Relaxed structures from a DFT study of HCHO adsorbed on Ir(111) precovered with 1.9 (MeCp) per nm²

They can include metastable forms and reference structures, such as a clean host or a free molecule. Learned potentials proposed many of the starting structures, and made any amorphous part.

A slab (C19H23Ir150O), relaxed in rev-vdW-DF2 with the first 100 atoms held:
193
Lattice="13.643 0 0 -6.8215 11.8152 0 0 0 27.5" pbc="T T F"
Ir 1.364 0.788 6
Ir 4.093 0.788 6
Ir 6.821 0.788 6
Ir 9.55 0.788 6
Ir 12.279 0.788 6
Ir 0 3.151 6
Ir 2.729 3.151 6
Ir 5.457 3.151 6
Ir 8.186 3.151 6
Ir 10.914 3.151 6
Ir -1.364 5.514 6
Ir 1.364 5.514 6
Ir 4.093 5.514 6
Ir 6.822 5.514 6
Ir 9.55 5.514 6
Ir -2.729 7.877 6
Ir 0 7.877 6
Ir 2.729 7.877 6
Ir 5.457 7.877 6
Ir 8.186 7.877 6
Ir -4.093 10.24 6
Ir -1.364 10.24 6
Ir 1.364 10.24 6
Ir 4.093 10.24 6
Ir 6.822 10.24 6
Ir 0 0 8.228
Ir 2.729 0 8.228
Ir 5.457 0 8.228
Ir 8.186 0 8.228
Ir 10.914 0 8.228
Ir -1.364 2.363 8.228
Ir 1.364 2.363 8.228
Ir 4.093 2.363 8.228
Ir 6.822 2.363 8.228
Ir 9.55 2.363 8.228
Ir -2.729 4.726 8.228
Ir 0 4.726 8.228
Ir 2.729 4.726 8.228
Ir 5.457 4.726 8.228
Ir 8.186 4.726 8.228
Ir -4.093 7.089 8.228
Ir -1.364 7.089 8.228
Ir 1.364 7.089 8.228
Ir 4.093 7.089 8.228
Ir 6.821 7.089 8.228
Ir -5.457 9.452 8.228
Ir -2.729 9.452 8.228
Ir 0 9.452 8.228
Ir 2.729 9.452 8.228
Ir 5.457 9.452 8.228
Ir 0 1.575 10.456
Ir 2.729 1.575 10.456
Ir 5.457 1.575 10.456
Ir 8.186 1.575 10.456
Ir 10.914 1.575 10.456
Ir -1.364 3.938 10.456
Ir 1.364 3.938 10.456
Ir 4.093 3.938 10.456
Ir 6.822 3.938 10.456
Ir 9.55 3.938 10.456
Ir -2.729 6.301 10.456
Ir 0 6.301 10.456
Ir 2.729 6.301 10.456
Ir 5.457 6.301 10.456
Ir 8.186 6.301 10.456
Ir -4.093 8.665 10.456
Ir -1.364 8.665 10.456
Ir 1.364 8.665 10.456
Ir 4.093 8.665 10.456
Ir 6.821 8.665 10.456
Ir -5.457 11.027 10.456
Ir -2.729 11.027 10.456
Ir 0 11.027 10.456
Ir 2.729 11.027 10.456
Ir 5.457 11.027 10.456
Ir 1.364 0.788 12.684
Ir 4.093 0.788 12.684
Ir 6.821 0.788 12.684
Ir 9.55 0.788 12.684
Ir 12.279 0.788 12.684
Ir 0 3.151 12.684
Ir 2.729 3.151 12.684
Ir 5.457 3.151 12.684
Ir 8.186 3.151 12.684
Ir 10.914 3.151 12.684
Ir -1.364 5.514 12.684
Ir 1.364 5.514 12.684
Ir 4.093 5.514 12.684
Ir 6.822 5.514 12.684
Ir 9.55 5.514 12.684
Ir -2.729 7.877 12.684
Ir 0 7.877 12.684
Ir 2.729 7.877 12.684
Ir 5.457 7.877 12.684
Ir 8.186 7.877 12.684
Ir -4.093 10.24 12.684
Ir -1.364 10.24 12.684
Ir 1.364 10.24 12.684
Ir 4.093 10.24 12.684
Ir 6.822 10.24 12.684
Ir 2.732 -0.001 14.903
Ir 10.912 0.001 14.911
Ir 1.365 2.377 14.903
Ir 4.085 2.379 14.907
Ir 6.818 2.37 14.903
Ir 9.561 2.352 14.9
Ir 12.267 2.38 14.932
Ir -2.71 4.716 14.923
Ir 0.002 4.728 14.899
Ir 2.737 4.717 14.916
Ir 5.452 4.729 14.915
Ir 8.178 4.723 14.9
Ir -4.095 7.098 14.897
Ir -1.371 7.109 14.9
Ir 1.373 7.091 14.884
Ir 4.107 7.079 14.91
Ir 6.808 7.084 14.909
Ir -5.444 9.437 14.914
Ir -2.732 9.45 14.912
Ir -0.012 9.446 14.904
Ir 2.728 9.474 14.914
Ir 5.455 9.458 14.901
Ir -1.37 11.813 14.901
Ir 1.372 11.809 14.906
Ir 6.813 11.81 14.891
Ir 0.034 1.544 17.033
Ir 8.158 1.587 17.043
Ir -2.739 6.277 17.041
Ir 0.018 6.345 17.04
Ir 2.692 6.316 17.044
Ir -5.479 11.037 17.049
Ir 0.005 11.038 17.048
Ir 2.712 1.573 17.075
Ir 5.455 1.554 17.054
Ir 9.541 3.952 17.061
Ir 8.198 6.304 17.052
Ir 1.361 8.647 17.069
Ir 4.088 8.648 17.055
Ir 6.811 8.668 17.068
Ir -2.735 11.056 17.147
Ir 10.909 1.587 17.238
Ir 1.319 3.929 17.176
Ir 6.85 3.922 17.16
Ir -1.367 3.953 17.172
Ir 5.478 11.006 17.154
Ir 4.066 3.917 17.273
Ir 5.461 6.327 17.27
Ir -4.11 8.654 17.28
Ir -1.341 8.662 17.299
Ir 2.707 11.007 17.279
O -0.826 3.892 19.124
C 11.611 0.972 19.239
C 0.563 3.963 19.166
C 6.364 4.22 19.213
C -2.753 10.48 19.192
C 4.985 11.298 19.209
C 9.453 0.011 19.311
C 10.214 1.292 19.296
C 4.975 3.648 19.262
C 4.002 4.705 19.311
C 6.143 5.708 19.257
C 4.736 6 19.309
C -3.449 8.191 19.322
C -3.922 9.548 19.272
C -1.556 9.591 19.285
C 3.584 10.749 19.264
C -1.952 8.208 19.368
H 12.382 1.65 19.611
H 0.895 4.915 19.629
H 9.819 2.208 19.734
H 4.802 2.651 19.671
H 0.992 3.094 19.705
H 6.911 6.367 19.67
H 3.394 9.758 19.684
H -4.881 9.869 19.679
H -0.608 9.954 19.69
H 3.018 4.609 19.768
H -1.45 6.143 19.846
H 4.308 6.899 19.755
H -4.006 7.362 19.765
H -2.773 11.373 19.83
H 1.639 11.753 19.758
H 6.118 9.651 20.05
H 7.45 2.566 20.084
H 8.354 4.102 20.06
H -0.119 7.311 20.063
H 6.955 11.224 20.09
C 7.358 3.656 20.208
C -1.205 7.17 20.161
C 5.977 10.732 20.206
H 7.031 3.863 21.245
H -1.474 7.272 21.229
H 5.625 10.897 21.241

A slab (C19H23Ir150O), relaxed in rev-vdW-DF2 with the first 100 atoms held:
193
Lattice="13.643 0 0 -6.8215 11.8152 0 0 0 27.5" pbc="T T F"
Ir 1.364 0.788 6
Ir 4.093 0.788 6
Ir 6.821 0.788 6
Ir 9.55 0.788 6
Ir 12.279 0.788 6
Ir 0 3.151 6
Ir 2.729 3.151 6
Ir 5.457 3.151 6
Ir 8.186 3.151 6
Ir 10.914 3.151 6
Ir -1.364 5.514 6
Ir 1.364 5.514 6
Ir 4.093 5.514 6
Ir 6.822 5.514 6
Ir 9.55 5.514 6
Ir -2.729 7.877 6
Ir 0 7.877 6
Ir 2.729 7.877 6
Ir 5.457 7.877 6
Ir 8.186 7.877 6
Ir -4.093 10.24 6
Ir -1.364 10.24 6
Ir 1.364 10.24 6
Ir 4.093 10.24 6
Ir 6.822 10.24 6
Ir 0 0 8.228
Ir 2.729 0 8.228
Ir 5.457 0 8.228
Ir 8.186 0 8.228
Ir 10.914 0 8.228
Ir -1.364 2.363 8.228
Ir 1.364 2.363 8.228
Ir 4.093 2.363 8.228
Ir 6.822 2.363 8.228
Ir 9.55 2.363 8.228
Ir -2.729 4.726 8.228
Ir 0 4.726 8.228
Ir 2.729 4.726 8.228
Ir 5.457 4.726 8.228
Ir 8.186 4.726 8.228
Ir -4.093 7.089 8.228
Ir -1.364 7.089 8.228
Ir 1.364 7.089 8.228
Ir 4.093 7.089 8.228
Ir 6.821 7.089 8.228
Ir -5.457 9.452 8.228
Ir -2.729 9.452 8.228
Ir 0 9.452 8.228
Ir 2.729 9.452 8.228
Ir 5.457 9.452 8.228
Ir 0 1.575 10.456
Ir 2.729 1.575 10.456
Ir 5.457 1.575 10.456
Ir 8.186 1.575 10.456
Ir 10.914 1.575 10.456
Ir -1.364 3.938 10.456
Ir 1.364 3.938 10.456
Ir 4.093 3.938 10.456
Ir 6.822 3.938 10.456
Ir 9.55 3.938 10.456
Ir -2.729 6.301 10.456
Ir 0 6.301 10.456
Ir 2.729 6.301 10.456
Ir 5.457 6.301 10.456
Ir 8.186 6.301 10.456
Ir -4.093 8.665 10.456
Ir -1.364 8.665 10.456
Ir 1.364 8.665 10.456
Ir 4.093 8.665 10.456
Ir 6.821 8.665 10.456
Ir -5.457 11.027 10.456
Ir -2.729 11.027 10.456
Ir 0 11.027 10.456
Ir 2.729 11.027 10.456
Ir 5.457 11.027 10.456
Ir 1.364 0.788 12.684
Ir 4.093 0.788 12.684
Ir 6.821 0.788 12.684
Ir 9.55 0.788 12.684
Ir 12.279 0.788 12.684
Ir 0 3.151 12.684
Ir 2.729 3.151 12.684
Ir 5.457 3.151 12.684
Ir 8.186 3.151 12.684
Ir 10.914 3.151 12.684
Ir -1.364 5.514 12.684
Ir 1.364 5.514 12.684
Ir 4.093 5.514 12.684
Ir 6.822 5.514 12.684
Ir 9.55 5.514 12.684
Ir -2.729 7.877 12.684
Ir 0 7.877 12.684
Ir 2.729 7.877 12.684
Ir 5.457 7.877 12.684
Ir 8.186 7.877 12.684
Ir -4.093 10.24 12.684
Ir -1.364 10.24 12.684
Ir 1.364 10.24 12.684
Ir 4.093 10.24 12.684
Ir 6.822 10.24 12.684
Ir 10.913 0.003 14.906
Ir 1.367 2.356 14.903
Ir 4.084 2.36 14.899
Ir 6.822 2.369 14.9
Ir 9.57 2.357 14.911
Ir 12.266 2.364 14.916
Ir -2.724 4.733 14.896
Ir 2.728 4.731 14.873
Ir 5.439 4.741 14.948
Ir 8.184 4.749 14.906
Ir -1.36 7.087 14.91
Ir 1.349 7.088 14.903
Ir 4.111 7.086 14.91
Ir 6.821 7.086 14.911
Ir 9.55 7.079 14.929
Ir -2.713 9.442 14.918
Ir -0.013 9.439 14.905
Ir 8.182 9.442 14.899
Ir 2.726 9.469 14.918
Ir 5.461 9.455 14.911
Ir -4.099 11.806 14.881
Ir -1.364 11.809 14.882
Ir 1.385 11.803 14.905
Ir 6.816 11.808 14.893
Ir 0.023 4.731 14.953
Ir 0.01 1.576 17.047
Ir 8.15 1.594 17.047
Ir 6.822 3.903 17.049
Ir 2.73 6.323 17.049
Ir -4.087 8.708 17.039
Ir 1.371 8.678 17.048
Ir 4.063 8.653 17.037
Ir 5.474 1.565 17.067
Ir -1.36 3.921 17.059
Ir 9.55 3.947 17.061
Ir 1.392 3.953 17.11
Ir 4.062 3.955 17.102
Ir -2.731 6.286 17.13
Ir 6.831 8.693 17.128
Ir -5.447 11.044 17.064
Ir 5.475 11.036 17.13
Ir -2.726 11.057 17.071
Ir -0.023 11.054 17.06
Ir 2.73 1.537 17.167
Ir 10.916 1.619 17.296
Ir 0.017 6.301 17.276
Ir 5.42 6.296 17.32
Ir 8.192 6.295 17.272
Ir -1.368 8.71 17.318
Ir 2.708 11.026 17.284
O 2.677 3.713 18.857
C 2.7 2.315 19.106
C -2.248 6.551 19.184
C 6.828 8.15 19.179
C 4.991 11.303 19.18
C 9.48 0.024 19.318
C 11.64 0.968 19.275
C 7.568 5.875 19.322
C -0.865 5.985 19.266
C 0.091 7.055 19.325
C 5.645 7.242 19.287
C 8.01 7.24 19.255
C -2.055 8.033 19.286
C 3.601 10.752 19.27
C 10.243 1.312 19.361
C 6.072 5.867 19.385
C -0.653 8.353 19.376
H 1.788 2.012 19.648
H 12.431 1.606 19.677
H 3.615 2.045 19.66
H -0.674 4.981 19.651
H 4.698 7.586 19.709
H 8.961 7.589 19.655
H -2.819 8.688 19.711
H 3.405 9.762 19.688
H 8.143 5.066 19.779
H -3.01 6.09 19.827
H 1.086 6.961 19.766
H 6.849 9.042 19.817
H 5.761 10.853 19.819
H 1.667 11.778 19.77
H 8.687 2.724 19.873
H 5.654 3.81 19.915
H 0.934 9.703 19.931
H 10.346 3.361 20.04
H 4.281 4.914 20.145
H -0.699 10.409 20.051
C 9.716 2.468 20.169
C 5.373 4.83 20.219
C -0.111 9.491 20.196
H 9.71 2.194 21.24
H 5.67 4.967 21.276
H -0.145 9.216 21.267

A slab (C19H23Ir150O), relaxed in rev-vdW-DF2 with the first 100 atoms held:
193
Lattice="13.643 0 0 -6.8215 11.8152 0 0 0 27.5" pbc="T T F"
Ir 1.364 0.788 6
Ir 4.093 0.788 6
Ir 6.821 0.788 6
Ir 9.55 0.788 6
Ir 12.279 0.788 6
Ir 0 3.151 6
Ir 2.729 3.151 6
Ir 5.457 3.151 6
Ir 8.186 3.151 6
Ir 10.914 3.151 6
Ir -1.364 5.514 6
Ir 1.364 5.514 6
Ir 4.093 5.514 6
Ir 6.822 5.514 6
Ir 9.55 5.514 6
Ir -2.729 7.877 6
Ir 0 7.877 6
Ir 2.729 7.877 6
Ir 5.457 7.877 6
Ir 8.186 7.877 6
Ir -4.093 10.24 6
Ir -1.364 10.24 6
Ir 1.364 10.24 6
Ir 4.093 10.24 6
Ir 6.822 10.24 6
Ir 0 0 8.228
Ir 2.729 0 8.228
Ir 5.457 0 8.228
Ir 8.186 0 8.228
Ir 10.914 0 8.228
Ir -1.364 2.363 8.228
Ir 1.364 2.363 8.228
Ir 4.093 2.363 8.228
Ir 6.822 2.363 8.228
Ir 9.55 2.363 8.228
Ir -2.729 4.726 8.228
Ir 0 4.726 8.228
Ir 2.729 4.726 8.228
Ir 5.457 4.726 8.228
Ir 8.186 4.726 8.228
Ir -4.093 7.089 8.228
Ir -1.364 7.089 8.228
Ir 1.364 7.089 8.228
Ir 4.093 7.089 8.228
Ir 6.821 7.089 8.228
Ir -5.457 9.452 8.228
Ir -2.729 9.452 8.228
Ir 0 9.452 8.228
Ir 2.729 9.452 8.228
Ir 5.457 9.452 8.228
Ir 0 1.575 10.456
Ir 2.729 1.575 10.456
Ir 5.457 1.575 10.456
Ir 8.186 1.575 10.456
Ir 10.914 1.575 10.456
Ir -1.364 3.938 10.456
Ir 1.364 3.938 10.456
Ir 4.093 3.938 10.456
Ir 6.822 3.938 10.456
Ir 9.55 3.938 10.456
Ir -2.729 6.301 10.456
Ir 0 6.301 10.456
Ir 2.729 6.301 10.456
Ir 5.457 6.301 10.456
Ir 8.186 6.301 10.456
Ir -4.093 8.665 10.456
Ir -1.364 8.665 10.456
Ir 1.364 8.665 10.456
Ir 4.093 8.665 10.456
Ir 6.821 8.665 10.456
Ir -5.457 11.027 10.456
Ir -2.729 11.027 10.456
Ir 0 11.027 10.456
Ir 2.729 11.027 10.456
Ir 5.457 11.027 10.456
Ir 1.364 0.788 12.684
Ir 4.093 0.788 12.684
Ir 6.821 0.788 12.684
Ir 9.55 0.788 12.684
Ir 12.279 0.788 12.684
Ir 0 3.151 12.684
Ir 2.729 3.151 12.684
Ir 5.457 3.151 12.684
Ir 8.186 3.151 12.684
Ir 10.914 3.151 12.684
Ir -1.364 5.514 12.684
Ir 1.364 5.514 12.684
Ir 4.093 5.514 12.684
Ir 6.822 5.514 12.684
Ir 9.55 5.514 12.684
Ir -2.729 7.877 12.684
Ir 0 7.877 12.684
Ir 2.729 7.877 12.684
Ir 5.457 7.877 12.684
Ir 8.186 7.877 12.684
Ir -4.093 10.24 12.684
Ir -1.364 10.24 12.684
Ir 1.364 10.24 12.684
Ir 4.093 10.24 12.684
Ir 6.822 10.24 12.684
Ir 0 0.005 14.91
Ir 8.188 0 14.91
Ir 1.345 2.349 14.906
Ir -1.357 2.37 14.929
Ir 4.091 2.354 14.883
Ir 6.834 2.356 14.896
Ir 9.547 2.368 14.926
Ir -0.008 4.717 14.898
Ir 2.735 4.716 14.901
Ir 5.454 4.718 14.902
Ir 8.208 4.711 14.911
Ir 10.91 4.726 14.911
Ir -4.082 7.075 14.909
Ir -1.374 7.081 14.911
Ir 1.385 7.077 14.938
Ir 4.091 7.092 14.877
Ir 6.798 7.074 14.939
Ir -5.457 9.467 14.905
Ir -2.727 9.451 14.876
Ir 0.004 9.468 14.899
Ir 2.727 9.482 14.902
Ir 5.46 9.47 14.891
Ir -4.113 11.809 14.909
Ir -1.35 11.805 14.914
Ir 4.09 11.813 14.925
Ir 2.757 1.602 17.041
Ir 5.424 1.6 17.044
Ir 10.916 1.581 17.029
Ir 8.15 6.312 17.048
Ir 1.359 8.65 17.043
Ir 4.101 8.693 17.048
Ir 8.159 1.592 17.136
Ir 6.816 3.931 17.061
Ir -1.343 3.962 17.136
Ir 1.359 3.953 17.065
Ir 0.032 6.319 17.058
Ir 2.735 6.342 17.129
Ir 5.442 6.344 17.132
Ir 6.83 8.646 17.053
Ir -4.079 8.683 17.058
Ir -1.385 8.68 17.063
Ir -2.729 11.007 17.059
Ir 5.461 11.013 17.132
Ir 4.095 3.906 17.163
Ir 0.016 1.597 17.28
Ir 9.528 3.954 17.289
Ir -2.73 6.355 17.305
Ir -5.419 11.006 17.309
Ir -0.05 11.015 17.308
Ir 2.726 11.019 17.281
O 4.081 6.097 18.837
C 4.083 4.697 19.094
C 8.158 1.027 19.186
C -1.833 4.244 19.186
C 5.943 11.292 19.184
C 6.975 0.118 19.285
C 9.342 0.112 19.264
C 12.969 0.958 19.262
C 0.734 1.248 19.32
C 10.424 3.681 19.268
C 9.47 4.756 19.324
C -2.021 5.722 19.283
C 2.073 10.561 19.322
C 7.317 10.716 19.286
C -3.422 6.052 19.37
C 0.576 10.558 19.372
C -5.341 11.766 19.37
H 3.168 4.423 19.646
H 4.996 4.423 19.649
H 10.291 0.442 19.685
H 6.025 0.471 19.694
H 12.211 1.619 19.684
H 10.232 2.696 19.694
H -1.236 6.365 19.689
H 7.481 9.717 19.696
H 8.151 1.914 19.833
H 1.156 2.148 19.773
H -1.06 3.804 19.831
H 8.48 4.674 19.778
H 2.645 9.745 19.769
H 5.174 10.843 19.826
H 3.484 0.608 19.858
H 8.652 7.459 19.865
H 0.152 8.493 19.863
H -3.337 8.101 20.045
H -1.236 9.597 20.049
H -3.607 10.672 20.05
C -3.963 7.206 20.169
C -0.147 9.507 20.17
C -4.07 11.662 20.169
H 2.524 0.001 21.24
H -3.977 6.934 21.241
H 0.098 9.629 21.242

A slab (C19H23Ir150O), relaxed in rev-vdW-DF2 with the first 100 atoms held:
193
Lattice="13.643 0 0 -6.8215 11.8152 0 0 0 27.5" pbc="T T F"
Ir 1.364 0.788 6
Ir 4.093 0.788 6
Ir 6.821 0.788 6
Ir 9.55 0.788 6
Ir 12.279 0.788 6
Ir 0 3.151 6
Ir 2.729 3.151 6
Ir 5.457 3.151 6
Ir 8.186 3.151 6
Ir 10.914 3.151 6
Ir -1.364 5.514 6
Ir 1.364 5.514 6
Ir 4.093 5.514 6
Ir 6.822 5.514 6
Ir 9.55 5.514 6
Ir -2.729 7.877 6
Ir 0 7.877 6
Ir 2.729 7.877 6
Ir 5.457 7.877 6
Ir 8.186 7.877 6
Ir -4.093 10.24 6
Ir -1.364 10.24 6
Ir 1.364 10.24 6
Ir 4.093 10.24 6
Ir 6.822 10.24 6
Ir 0 0 8.228
Ir 2.729 0 8.228
Ir 5.457 0 8.228
Ir 8.186 0 8.228
Ir 10.914 0 8.228
Ir -1.364 2.363 8.228
Ir 1.364 2.363 8.228
Ir 4.093 2.363 8.228
Ir 6.822 2.363 8.228
Ir 9.55 2.363 8.228
Ir -2.729 4.726 8.228
Ir 0 4.726 8.228
Ir 2.729 4.726 8.228
Ir 5.457 4.726 8.228
Ir 8.186 4.726 8.228
Ir -4.093 7.089 8.228
Ir -1.364 7.089 8.228
Ir 1.364 7.089 8.228
Ir 4.093 7.089 8.228
Ir 6.821 7.089 8.228
Ir -5.457 9.452 8.228
Ir -2.729 9.452 8.228
Ir 0 9.452 8.228
Ir 2.729 9.452 8.228
Ir 5.457 9.452 8.228
Ir 0 1.575 10.456
Ir 2.729 1.575 10.456
Ir 5.457 1.575 10.456
Ir 8.186 1.575 10.456
Ir 10.914 1.575 10.456
Ir -1.364 3.938 10.456
Ir 1.364 3.938 10.456
Ir 4.093 3.938 10.456
Ir 6.822 3.938 10.456
Ir 9.55 3.938 10.456
Ir -2.729 6.301 10.456
Ir 0 6.301 10.456
Ir 2.729 6.301 10.456
Ir 5.457 6.301 10.456
Ir 8.186 6.301 10.456
Ir -4.093 8.665 10.456
Ir -1.364 8.665 10.456
Ir 1.364 8.665 10.456
Ir 4.093 8.665 10.456
Ir 6.821 8.665 10.456
Ir -5.457 11.027 10.456
Ir -2.729 11.027 10.456
Ir 0 11.027 10.456
Ir 2.729 11.027 10.456
Ir 5.457 11.027 10.456
Ir 1.364 0.788 12.684
Ir 4.093 0.788 12.684
Ir 6.821 0.788 12.684
Ir 9.55 0.788 12.684
Ir 12.279 0.788 12.684
Ir 0 3.151 12.684
Ir 2.729 3.151 12.684
Ir 5.457 3.151 12.684
Ir 8.186 3.151 12.684
Ir 10.914 3.151 12.684
Ir -1.364 5.514 12.684
Ir 1.364 5.514 12.684
Ir 4.093 5.514 12.684
Ir 6.822 5.514 12.684
Ir 9.55 5.514 12.684
Ir -2.729 7.877 12.684
Ir 0 7.877 12.684
Ir 2.729 7.877 12.684
Ir 5.457 7.877 12.684
Ir 8.186 7.877 12.684
Ir -4.093 10.24 12.684
Ir -1.364 10.24 12.684
Ir 1.364 10.24 12.684
Ir 4.093 10.24 12.684
Ir 6.822 10.24 12.684
Ir -1.365 2.378 14.919
Ir 1.365 2.377 14.904
Ir 4.088 2.378 14.909
Ir 6.818 2.369 14.902
Ir 9.55 2.355 14.893
Ir -2.709 4.716 14.921
Ir 0.003 4.726 14.898
Ir 2.738 4.715 14.913
Ir 5.453 4.728 14.914
Ir 8.179 4.723 14.898
Ir -4.094 7.098 14.899
Ir -1.37 7.108 14.902
Ir 1.373 7.092 14.884
Ir 4.107 7.079 14.91
Ir 6.808 7.085 14.91
Ir -5.447 9.437 14.912
Ir -2.731 9.448 14.911
Ir -0.014 9.446 14.904
Ir 2.732 9.478 14.913
Ir 5.455 9.47 14.911
Ir -4.088 11.813 14.904
Ir -1.37 11.813 14.901
Ir 1.371 11.804 14.913
Ir 4.096 11.81 14.907
Ir 6.814 11.802 14.9
Ir 0.034 1.544 17.031
Ir -2.736 6.27 17.041
Ir 0.018 6.339 17.042
Ir 2.693 6.316 17.043
Ir 4.087 8.645 17.048
Ir -5.472 11.03 17.05
Ir 2.718 1.573 17.075
Ir 5.453 1.553 17.055
Ir 8.161 1.582 17.051
Ir 10.902 1.589 17.108
Ir 9.542 3.94 17.062
Ir 8.198 6.305 17.051
Ir 1.357 8.646 17.063
Ir 6.82 8.66 17.066
Ir 0.009 11.037 17.055
Ir -2.734 11.053 17.147
Ir -1.372 3.94 17.174
Ir 1.317 3.924 17.177
Ir 6.852 3.918 17.155
Ir 4.066 3.916 17.275
Ir 5.463 6.322 17.27
Ir -4.109 8.65 17.28
Ir -1.342 8.658 17.306
Ir 2.701 11.017 17.31
Ir 5.47 11.011 17.28
O -0.826 3.799 19.119
C 10.939 1.095 19.171
C 0.557 3.942 19.167
C 6.376 4.203 19.212
C -2.761 10.481 19.192
C 9.754 0.197 19.284
C 12.117 0.182 19.259
C 4.985 3.637 19.263
C 4.015 4.697 19.314
C 6.161 5.691 19.256
C 4.755 5.99 19.311
C -3.466 8.194 19.324
C -3.933 9.553 19.271
C -1.568 9.588 19.287
C 4.845 10.633 19.329
C -1.968 8.206 19.372
C 3.345 10.634 19.379
H 13.078 0.529 19.643
H 0.841 4.919 19.608
H 8.803 0.554 19.685
H 4.809 2.639 19.67
H 1.022 3.105 19.725
H 6.932 6.347 19.665
H -4.894 9.881 19.671
H -0.624 9.954 19.697
H 10.967 2.022 19.757
H 3.031 4.606 19.774
H 4.337 6.887 19.769
H -4.025 7.367 19.767
H 5.414 9.825 19.794
H -2.779 11.375 19.829
H -1.483 6.139 19.851
H 2.815 8.584 19.855
H 8.378 4.062 20.037
H 7.458 2.541 20.074
H -0.141 7.294 20.067
C 7.377 3.632 20.196
C -1.229 7.163 20.166
C 2.615 9.609 20.203
H 1.528 9.767 20.155
H 7.062 3.844 21.236
H -1.495 7.268 21.235
H 2.933 9.69 21.259
